Relaxed structures: monolayer α-In2Se3 (octahedral In down) on Ir(110)

The learned potential PET-MAD placed the sheet on the contact. DFT then relaxed the sheet and the contact's outer planes.

The sheet on a slab of the contact (In16Ir66Se24), relaxed in r2SCAN+rVV10:
106
Lattice="8.0557 0 0 0 13.9528 0 0 0 29.8368" pbc="T T F"
Ir 5.859 0.634 7.03
Ir 1.465 1.903 7.03
Ir 5.126 3.171 7.03
Ir 0.732 4.44 7.03
Ir 4.394 5.708 7.03
Ir 0 6.976 7.03
Ir 3.662 8.245 7.03
Ir 7.323 9.513 7.03
Ir 2.929 10.782 7.03
Ir 6.591 12.05 7.03
Ir 2.197 13.319 7.03
Ir 0 0 8.199
Ir 3.662 1.268 8.199
Ir 7.323 2.537 8.199
Ir 2.929 3.805 8.199
Ir 6.591 5.074 8.199
Ir 2.197 6.342 8.199
Ir 5.859 7.611 8.199
Ir 1.465 8.879 8.199
Ir 5.126 10.148 8.199
Ir 0.732 11.416 8.199
Ir 4.394 12.684 8.199
Ir 5.859 0.634 9.621
Ir 1.465 1.903 9.621
Ir 5.126 3.171 9.621
Ir 0.732 4.44 9.621
Ir 4.394 5.708 9.621
Ir 0 6.976 9.621
Ir 3.662 8.245 9.621
Ir 7.323 9.513 9.621
Ir 2.929 10.782 9.621
Ir 6.591 12.05 9.621
Ir 2.197 13.319 9.621
Ir 0 0 10.988
Ir 3.662 1.268 10.988
Ir 7.323 2.537 10.988
Ir 2.929 3.805 10.988
Ir 6.591 5.074 10.988
Ir 2.197 6.342 10.988
Ir 5.859 7.611 10.988
Ir 1.465 8.879 10.988
Ir 5.126 10.148 10.988
Ir 0.732 11.416 10.988
Ir 4.394 12.684 10.988
Ir 5.837 0.629 12.281
Ir 1.457 1.899 12.314
Ir 5.155 3.184 12.304
Ir 0.746 4.433 12.339
Ir 4.392 5.713 12.319
Ir 0.015 6.988 12.32
Ir 3.651 8.232 12.339
Ir 7.324 9.517 12.327
Ir 2.946 10.784 12.3
Ir 6.571 12.03 12.323
Ir 2.203 13.344 12.311
Ir 3.676 1.317 13.616
Ir 7.371 2.581 13.637
Ir 2.986 3.84 13.601
Ir 6.593 5.06 13.592
Ir 2.197 6.317 13.641
Ir 5.865 7.561 13.624
Ir 1.44 8.869 13.632
Ir 5.099 10.066 13.638
Ir 0.795 11.465 13.617
Ir 7.933 13.931 13.628
Ir 4.39 12.683 13.712
Se 2.542 12.043 15.255
In 1.767 0.618 15.415
Se 6.091 13.477 15.371
In 6.943 10.96 15.49
Se 3.996 2.832 15.595
Se 6.345 6.205 15.724
Se 8.014 2.611 15.984
Se 2.256 6.038 16.035
Se 0.792 9.133 15.951
Se 4.64 9.613 16.05
In 4.352 7.222 17.304
In 2.085 3.654 17.427
In 6.045 3.676 17.484
In 4.044 0.224 17.605
In 0.201 7.113 17.559
In 2.375 10.618 17.674
Se 0.243 11.976 18.422
Se 6.247 1.308 18.834
Se 6.299 8.5 18.822
Se 4.511 11.743 18.826
Se 1.927 1.391 18.964
Se 0.089 4.835 19.031
Se 4.11 4.921 18.992
Se 2.33 8.256 19.045
In 0.224 11.955 20.93
In 6.181 1.501 21.338
In 6.288 8.404 21.341
In 4.222 11.971 21.322
In 2.171 1.544 21.454
In 4.226 4.956 21.547
In 0.22 4.966 21.589
In 2.28 8.471 21.582
Se 2.137 13.05 22.45
Se 6.348 13.056 22.405
Se 0.199 9.751 22.465
Se 4.34 9.653 22.632
Se 0.108 2.614 22.721
Se 4.217 2.603 22.717
Se 6.24 6.166 22.729
Se 2.226 6.141 22.807

The sheet on a slab of the contact (In16Ir77Se24), relaxed in r2SCAN+rVV10:
117
Lattice="8.0557 0 0 0 13.9528 0 0 0 31.2193" pbc="T T F"
Ir 0 0 7.034
Ir 3.662 1.268 7.034
Ir 7.323 2.537 7.034
Ir 2.929 3.805 7.034
Ir 6.591 5.074 7.034
Ir 2.197 6.342 7.034
Ir 5.859 7.611 7.034
Ir 1.465 8.879 7.034
Ir 5.126 10.148 7.034
Ir 0.732 11.416 7.034
Ir 4.394 12.684 7.034
Ir 5.859 0.634 8.243
Ir 1.465 1.903 8.243
Ir 5.126 3.171 8.243
Ir 0.732 4.44 8.243
Ir 4.394 5.708 8.243
Ir 0 6.976 8.243
Ir 3.662 8.245 8.243
Ir 7.323 9.513 8.243
Ir 2.929 10.782 8.243
Ir 6.591 12.05 8.243
Ir 2.197 13.319 8.243
Ir 0 0 9.639
Ir 3.662 1.268 9.639
Ir 7.323 2.537 9.639
Ir 2.929 3.805 9.639
Ir 6.591 5.074 9.639
Ir 2.197 6.342 9.639
Ir 5.859 7.611 9.639
Ir 1.465 8.879 9.639
Ir 5.126 10.148 9.639
Ir 0.732 11.416 9.639
Ir 4.394 12.684 9.639
Ir 5.859 0.634 10.99
Ir 1.465 1.903 10.99
Ir 5.126 3.171 10.99
Ir 0.732 4.44 10.99
Ir 4.394 5.708 10.99
Ir 0 6.976 10.99
Ir 3.662 8.245 10.99
Ir 7.323 9.513 10.99
Ir 2.929 10.782 10.99
Ir 6.591 12.05 10.99
Ir 2.197 13.319 10.99
Ir 0 0 12.335
Ir 3.662 1.268 12.335
Ir 7.323 2.537 12.335
Ir 2.929 3.805 12.335
Ir 6.591 5.074 12.335
Ir 2.197 6.342 12.335
Ir 5.859 7.611 12.335
Ir 1.465 8.879 12.335
Ir 5.126 10.148 12.335
Ir 0.732 11.416 12.335
Ir 4.394 12.684 12.335
Ir 5.837 0.635 13.665
Ir 1.46 1.905 13.703
Ir 5.159 3.194 13.694
Ir 0.749 4.435 13.746
Ir 4.391 5.711 13.705
Ir 0.018 6.99 13.714
Ir 3.649 8.228 13.739
Ir 7.329 9.512 13.727
Ir 2.945 10.783 13.692
Ir 6.558 12.02 13.714
Ir 2.208 13.349 13.703
Ir 3.675 1.305 14.997
Ir 7.339 2.556 15.018
Ir 2.976 3.836 14.987
Ir 6.594 5.053 14.971
Ir 2.201 6.326 15.027
Ir 5.869 7.574 15.018
Ir 1.458 8.886 15.009
Ir 5.11 10.088 15.012
Ir 0.812 11.479 15.024
Ir 7.926 13.918 14.987
Ir 4.387 12.687 15.113
In 1.721 0.68 16.743
Se 2.551 12.128 16.685
Se 6.107 13.453 16.75
In 6.926 10.937 16.877
Se 4.073 2.793 16.964
Se 6.357 6.197 17.094
Se 0.052 2.704 17.315
Se 0.806 9.164 17.319
Se 2.313 6.046 17.404
Se 4.605 9.579 17.402
In 4.394 7.225 18.726
In 2.203 3.675 18.797
In 6.122 3.705 18.851
In 0.245 7.11 18.907
In 4.329 0.235 18.976
In 2.443 10.643 19.041
Se 0.305 11.96 19.834
Se 2.121 1.335 20.216
Se 6.472 1.346 20.224
Se 6.362 8.488 20.212
Se 4.603 11.74 20.203
Se 0.192 4.833 20.4
Se 4.196 4.918 20.394
Se 2.371 8.274 20.414
In 0.311 11.91 22.335
In 2.277 1.483 22.73
In 6.294 1.465 22.727
In 6.381 8.37 22.73
In 4.326 11.93 22.704
In 4.316 4.931 22.95
In 0.324 4.935 22.956
In 2.372 8.442 22.956
Se 2.239 13.029 23.81
Se 6.438 13.026 23.805
Se 0.292 9.71 23.865
Se 4.43 9.618 24.018
Se 4.296 2.547 24.053
Se 0.256 2.566 24.056
Se 6.347 6.127 24.115
Se 2.313 6.121 24.197
